Relaxed structures from a DFT study of one HCl molecule in fluorosilicate glass (SiOF) with 7% F (modelled as Si36F8O68)

They can include metastable forms, forms that only their symmetry keeps from distorting, and reference structures, such as a clean host or a free molecule. Many lattices were held, and may come from another functional. Learned potentials proposed many of the starting structures, and made any amorphous part.

A cell of the film with one added HCl (1 Cl, 8 F, 1 H, 68 O and 36 Si atoms), relaxed in r2SCAN+rVV10:
114
Lattice="11.9523 0.2526 0.0195 0.2552 12.1574 0.1109 0.0205 0.1107 12.0461" pbc="T T T"
Si 3.606 1.251 0.146
O 8.88 10.145 0.169
F 4.425 6.926 0.387
O 1.065 8.768 0.652
O 7.926 6.271 0.942
Si 7.446 10.052 0.922
O 9.399 1.038 0.994
Cl 11.533 4.923 1.002
O 10.545 8.284 1.129
O 3.857 10.448 1.065
O 3.455 0.795 1.701
O 7.418 8.68 1.762
Si 11.917 8.805 1.835
O 7.233 11.261 1.974
Si 7.606 7.16 2.252
Si 3.413 11.429 2.29
O 11.53 10.238 2.493
Si 9.796 1.077 2.553
O 11.352 0.693 2.738
O 1.867 11.224 2.678
O 6.214 6.692 2.94
O 0.604 7.585 2.932
O 9.518 2.535 3.178
F 3.498 4.38 3.231
Si 0.356 11.198 3.21
O 8.785 7.054 3.351
Si 7.698 11.51 3.498
O 9.168 12.159 3.499
O 4.261 11.072 3.609
F 6.413 0.358 4.037
O 4.436 8.475 3.963
Si 5.465 7.252 4.259
O 7.714 10.141 4.349
O 11.078 6.243 4.39
Si 0.223 7.165 4.441
O 9.013 4.705 4.508
Si 9.095 3.114 4.617
Si 9.472 6.234 4.553
Si 4.024 4.554 4.706
Si 4.247 9.907 4.715
O 12.188 11.22 4.826
O 4.661 6.021 4.908
O 7.621 2.603 5.034
O 5.106 3.401 4.993
O 11.534 8.683 5.227
O 1.496 6.627 5.269
O 6.595 7.879 5.257
Si 6.914 9.441 5.58
O 2.886 9.898 5.57
O 2.795 4.412 5.744
O 5.477 10.171 5.737
O 10.134 2.63 5.753
Si 6.426 3.244 5.889
Si 11.684 10.136 5.913
O 9.117 6.903 5.978
F 6.867 4.698 6.376
Si 1.881 5.554 6.412
O 10.242 10.541 6.516
O 0.055 0.999 6.9
O 7.763 9.625 6.918
O 0.593 4.89 7.101
O 0.81 9.808 7.107
Si 2.39 10.183 7.079
Si 10.626 2.063 7.172
O 6.151 2.372 7.203
O 2.54 11.76 7.431
F 2.695 6.32 7.531
Si 9.232 6.967 7.578
Si 9.213 9.88 7.58
F 2.261 2.148 7.705
Si 1.383 0.837 7.808
O 9.516 1.126 7.867
O 9.762 8.426 8.043
O 10.225 5.84 8.131
O 3.256 9.303 8.115
O 10.948 3.306 8.169
F 7.8 6.735 8.202
Si 11.452 4.826 8.254
Si 6.565 2.294 8.751
O 9.029 10.883 8.822
Si 8.716 0.306 9.021
O 7.17 0.816 9.049
O 7.748 3.366 9.133
O 0.893 0.659 9.322
O 5.275 2.686 9.651
F 0.148 4.76 9.672
Si 3.292 8.944 9.69
O 4.052 7.539 9.936
O 1.742 8.917 10.172
O 9.387 0.522 10.466
O 4.063 10.113 10.496
Si 8.125 3.869 10.64
O 8.567 5.411 10.627
O 4.701 5.087 10.726
Si 0.875 0.582 10.927
O 6.501 7.054 10.878
O 11.158 9.608 10.933
Si 5.236 3.585 11.013
Si 4.933 6.669 10.968
O 9.025 7.918 11.074
O 9.363 3.036 11.224
Si 0.785 9.593 11.275
O 4.568 0.262 11.437
Si 7.999 6.708 11.395
O 1.093 11.173 11.438
O 2.163 1.335 11.516
O 11.533 1.593 11.523
O 6.777 3.679 11.546
Si 9.925 1.568 11.568
H 11.581 4.951 11.766
Si 9.914 9.046 11.82
Si 4.763 10.809 11.762
O 6.257 10.212 11.905
O 4.286 2.826 12.071

A cell of the film with one added HCl (1 Cl, 8 F, 1 H, 68 O and 36 Si atoms), relaxed in r2SCAN+rVV10:
114
Lattice="11.9523 0.2526 0.0195 0.2552 12.1574 0.1109 0.0205 0.1107 12.0461" pbc="T T T"
O 4.254 2.721 0.04
Si 3.602 1.251 0.155
O 8.884 10.155 0.182
F 4.394 6.904 0.4
O 1.059 8.772 0.651
Si 7.448 10.061 0.929
O 9.388 1.019 0.994
O 7.936 6.282 0.954
O 10.543 8.271 1.119
O 3.861 10.45 1.072
O 3.447 0.797 1.711
O 7.42 8.69 1.77
Si 11.911 8.8 1.832
O 7.227 11.268 1.981
Cl 0.594 3.679 2.268
H 1.846 3.957 2.322
Si 7.606 7.171 2.262
Si 3.408 11.428 2.297
O 11.524 10.223 2.506
Si 9.789 1.067 2.552
O 11.341 0.676 2.735
O 1.863 11.215 2.678
O 6.208 6.707 2.941
O 0.594 7.564 2.915
O 9.518 2.534 3.165
F 3.6 4.373 3.18
Si 0.352 11.189 3.214
O 8.775 7.062 3.37
Si 7.688 11.515 3.508
O 9.159 12.162 3.511
O 4.256 11.075 3.617
F 6.404 0.363 4.046
O 4.426 8.477 3.979
Si 5.463 7.26 4.265
O 11.065 6.257 4.414
Si 0.229 7.157 4.433
O 7.704 10.144 4.356
O 9.015 4.703 4.501
Si 9.114 3.112 4.612
Si 9.464 6.235 4.569
Si 4.063 4.542 4.689
Si 4.242 9.913 4.728
O 0.24 10.97 4.812
O 4.668 6.017 4.905
O 5.142 3.395 4.986
O 7.649 2.592 5.054
O 1.517 6.603 5.225
O 11.573 8.683 5.23
O 6.589 7.883 5.267
Si 6.911 9.445 5.591
O 2.883 9.91 5.583
O 10.164 2.626 5.734
O 2.792 4.371 5.663
O 5.473 10.175 5.749
Si 6.454 3.242 5.899
Si 11.694 10.136 5.918
O 9.099 6.891 5.998
F 6.888 4.7 6.376
Si 1.874 5.503 6.351
O 10.244 10.528 6.509
O 0.055 0.986 6.907
O 7.764 9.626 6.926
O 0.569 4.84 7.002
O 0.81 9.822 7.122
Si 2.391 10.191 7.095
Si 10.631 2.062 7.164
O 6.154 2.385 7.216
F 2.69 6.237 7.491
O 2.548 11.764 7.457
Si 9.249 6.959 7.596
Si 9.218 9.877 7.582
F 2.252 2.155 7.712
Si 1.379 0.84 7.822
O 9.504 1.13 7.845
O 9.768 8.426 8.048
O 10.264 5.846 8.134
O 3.258 9.301 8.122
O 10.941 3.304 8.162
Si 11.484 4.815 8.222
F 7.825 6.722 8.238
Si 6.566 2.292 8.766
O 9.043 10.888 8.82
Si 8.718 0.313 9.01
O 7.167 0.809 9.043
O 7.751 3.355 9.159
O 0.882 0.669 9.333
F 0.264 4.759 9.585
O 5.274 2.678 9.667
Si 3.289 8.949 9.699
O 4.039 7.539 9.949
O 1.737 8.93 10.174
O 9.388 0.548 10.453
O 4.065 10.116 10.504
O 8.546 5.418 10.639
Si 8.12 3.873 10.663
O 4.693 5.083 10.728
Si 0.866 0.59 10.938
O 6.481 7.061 10.908
O 11.151 9.614 10.933
Si 5.229 3.584 11.023
Si 4.916 6.665 10.98
O 9.004 7.933 11.074
O 9.353 3.05 11.269
Si 0.777 9.601 11.276
O 4.571 0.267 11.448
Si 7.987 6.717 11.404
O 1.084 11.18 11.446
O 2.162 1.332 11.52
O 11.526 1.597 11.542
Si 9.92 1.575 11.576
O 6.767 3.682 11.564
Si 9.908 9.05 11.819
Si 4.765 10.813 11.769
O 6.26 10.218 11.91

A cell of the film with one added HCl (1 Cl, 8 F, 1 H, 68 O and 36 Si atoms), relaxed in r2SCAN+rVV10:
114
Lattice="11.9523 0.2526 0.0195 0.2552 12.1574 0.1109 0.0205 0.1107 12.0461" pbc="T T T"
O 4.326 2.729 0.126
Si 3.629 1.285 0.201
O 8.863 10.235 0.176
F 4.531 7.059 0.544
O 1.034 8.878 0.633
O 7.962 6.349 0.946
Si 7.438 10.108 0.94
O 9.446 0.999 0.959
O 10.531 8.341 1.094
O 3.873 10.471 1.121
O 3.428 0.822 1.746
O 7.466 8.747 1.793
Si 11.892 8.878 1.812
O 7.196 11.313 1.99
Si 7.637 7.22 2.264
Si 3.404 11.455 2.333
Si 9.802 1.082 2.526
O 11.488 10.282 2.514
O 1.855 11.221 2.685
O 11.356 0.724 2.773
O 6.239 6.752 2.93
O 0.6 7.637 2.876
O 9.499 2.556 3.101
Si 0.351 11.22 3.232
F 3.466 4.331 3.357
O 8.794 7.091 3.382
Si 7.69 11.546 3.51
O 9.164 12.184 3.484
O 4.236 11.142 3.673
O 4.48 8.553 3.954
F 6.413 0.385 4.072
Si 5.487 7.312 4.243
O 11.1 6.267 4.319
Si 0.239 7.19 4.382
O 7.726 10.175 4.358
O 9.063 4.705 4.463
Si 9.508 6.236 4.544
Si 9.119 3.11 4.564
Si 4.058 4.609 4.793
Si 4.268 9.954 4.753
O 0.267 10.973 4.827
O 4.663 6.093 4.863
O 7.657 2.586 5.019
O 5.185 3.503 5.075
O 1.523 6.611 5.162
O 11.562 8.687 5.215
O 6.617 7.908 5.269
Si 6.939 9.47 5.593
O 2.921 9.892 5.624
O 10.183 2.592 5.661
O 5.508 10.21 5.767
Si 6.524 3.279 5.921
O 2.877 4.504 5.884
Si 11.713 10.133 5.923
O 9.205 6.873 6.002
F 7.147 4.692 6.338
Si 1.789 5.575 6.373
O 10.274 10.565 6.52
O 11.967 1.198 6.941
O 0.461 4.806 6.856
O 7.802 9.629 6.926
Si 10.597 2.048 7.116
O 0.828 9.772 7.122
Si 2.405 10.16 7.129
O 6.219 2.455 7.258
O 2.52 11.738 7.494
F 2.237 2.148 7.568
F 2.286 6.427 7.612
Si 9.352 6.999 7.594
Si 9.244 9.92 7.59
Si 1.369 0.846 7.799
O 9.432 1.152 7.778
H 6.29 6.077 7.787
Cl 5.061 5.765 7.992
O 9.83 8.475 8.046
O 10.874 3.307 8.105
Si 11.485 4.789 8.167
O 10.323 5.893 8.212
F 7.906 6.785 8.222
O 3.283 9.289 8.165
Si 6.581 2.375 8.822
O 9.026 10.934 8.821
Si 8.708 0.366 9.003
O 7.166 0.881 9.115
O 7.781 3.422 9.201
O 0.927 0.789 9.333
F 0.382 4.655 9.471
O 5.297 2.787 9.727
Si 3.257 8.996 9.758
O 3.949 7.594 10.141
O 1.685 9.038 10.152
O 9.466 0.63 10.398
O 4.028 10.185 10.536
O 8.582 5.488 10.646
Si 8.146 3.945 10.702
Si 0.898 0.694 10.935
O 6.478 7.088 10.891
O 11.118 9.72 10.921
O 4.638 5.145 10.973
Si 5.248 3.655 11.116
Si 4.911 6.732 11.105
O 8.982 8.019 11.055
O 9.364 3.108 11.317
Si 0.742 9.71 11.262
Si 7.99 6.783 11.396
O 1.063 11.284 11.437
O 4.59 0.292 11.501
O 2.203 1.405 11.534
O 11.566 1.721 11.534
Si 9.961 1.634 11.559
O 6.799 3.777 11.611
Si 9.884 9.134 11.804
Si 4.758 10.839 11.807
O 6.245 10.219 11.926

A cell of the film with one added HCl (1 Cl, 8 F, 1 H, 68 O and 36 Si atoms), relaxed in r2SCAN+rVV10:
114
Lattice="11.9523 0.2526 0.0195 0.2552 12.1574 0.1109 0.0205 0.1107 12.0461" pbc="T T T"
Si 3.579 1.133 0.246
F 4.362 6.739 0.481
O 0.938 9.13 0.601
Si 7.39 9.996 0.94
O 9.485 0.981 0.974
O 7.899 6.212 0.973
O 10.506 8.416 1.117
O 3.835 10.402 1.323
O 3.566 0.795 1.836
O 7.532 8.654 1.819
Si 11.857 9.02 1.804
O 7.213 11.256 1.938
Si 7.596 7.115 2.277
Si 9.778 1.111 2.548
Si 3.413 11.472 2.468
O 11.455 10.387 2.577
O 1.836 11.352 2.726
O 0.619 7.763 2.828
O 11.33 0.812 2.868
O 6.155 6.725 2.903
O 9.418 2.585 3.1
F 3.651 4.422 3.091
Si 0.346 11.312 3.293
O 8.73 6.902 3.398
Si 7.676 11.532 3.457
O 9.138 12.194 3.476
O 4.187 11.152 3.835
F 6.391 0.38 3.993
O 4.454 8.533 4.01
O 11.132 6.354 4.252
Si 0.276 7.273 4.329
Si 5.459 7.278 4.252
O 7.696 10.153 4.282
Si 9.144 3.055 4.62
Si 4.058 4.573 4.606
Si 9.564 6.205 4.579
O 9.251 4.644 4.69
O 5.138 3.433 4.945
O 4.657 6.044 4.894
Si 4.277 9.916 4.854
O 0.346 11.036 4.882
O 7.651 2.642 5.068
O 1.565 6.688 5.097
O 6.639 7.861 5.219
O 11.62 8.751 5.202
O 2.757 4.41 5.544
Si 6.982 9.419 5.537
O 10.191 2.336 5.617
O 2.954 9.826 5.75
O 5.562 10.149 5.812
Si 6.431 3.283 5.882
Si 11.772 10.176 5.943
O 9.259 6.902 6.002
Si 1.869 5.568 6.222
F 6.863 4.738 6.371
O 10.329 10.604 6.512
O 0.523 4.942 6.842
O 7.957 9.536 6.78
O 0.053 0.851 7.025
Si 10.64 1.97 7.12
F 2.318 2.124 7.213
O 6.103 2.408 7.181
O 0.831 9.795 7.185
Si 2.412 10.143 7.233
F 2.674 6.267 7.392
Si 9.319 9.885 7.546
Si 9.371 6.995 7.6
O 2.582 11.715 7.591
Si 1.489 0.898 7.765
O 9.491 1.145 7.883
O 10.936 3.329 7.949
O 9.903 8.456 8.047
Si 11.526 4.811 8.107
O 10.322 5.865 8.213
F 7.912 6.803 8.207
O 3.218 9.251 8.291
Si 6.519 2.241 8.721
H 6.625 8.274 8.746
O 9.058 10.875 8.777
Si 8.675 0.286 8.989
O 7.115 0.749 8.953
O 7.703 3.293 9.147
Cl 6.228 9.453 9.062
O 1.264 1.154 9.33
F 0.408 4.616 9.425
O 5.229 2.579 9.642
Si 3.165 8.797 9.836
O 3.932 7.393 10.046
O 1.58 8.687 10.185
O 9.275 0.51 10.463
O 8.477 5.351 10.634
Si 8.066 3.802 10.654
O 4.64 4.963 10.741
Si 0.9 0.633 10.809
O 11.018 9.578 10.828
O 3.779 9.931 10.81
O 6.413 6.944 10.938
O 0.965 11.186 10.855
Si 5.181 3.464 11.01
Si 4.85 6.533 11.045
O 8.953 7.85 11.103
Si 0.643 9.621 11.102
O 9.321 3.012 11.258
O 11.502 1.575 11.361
Si 7.931 6.638 11.425
Si 9.906 1.538 11.526
O 6.719 3.569 11.554
O 4.737 12.262 11.634
O 2.072 1.108 11.793
Si 9.815 9.044 11.775
Si 4.629 10.665 11.95
O 4.216 2.707 12.049
O 6.105 10.028 12.054
O 8.769 10.242 12.112
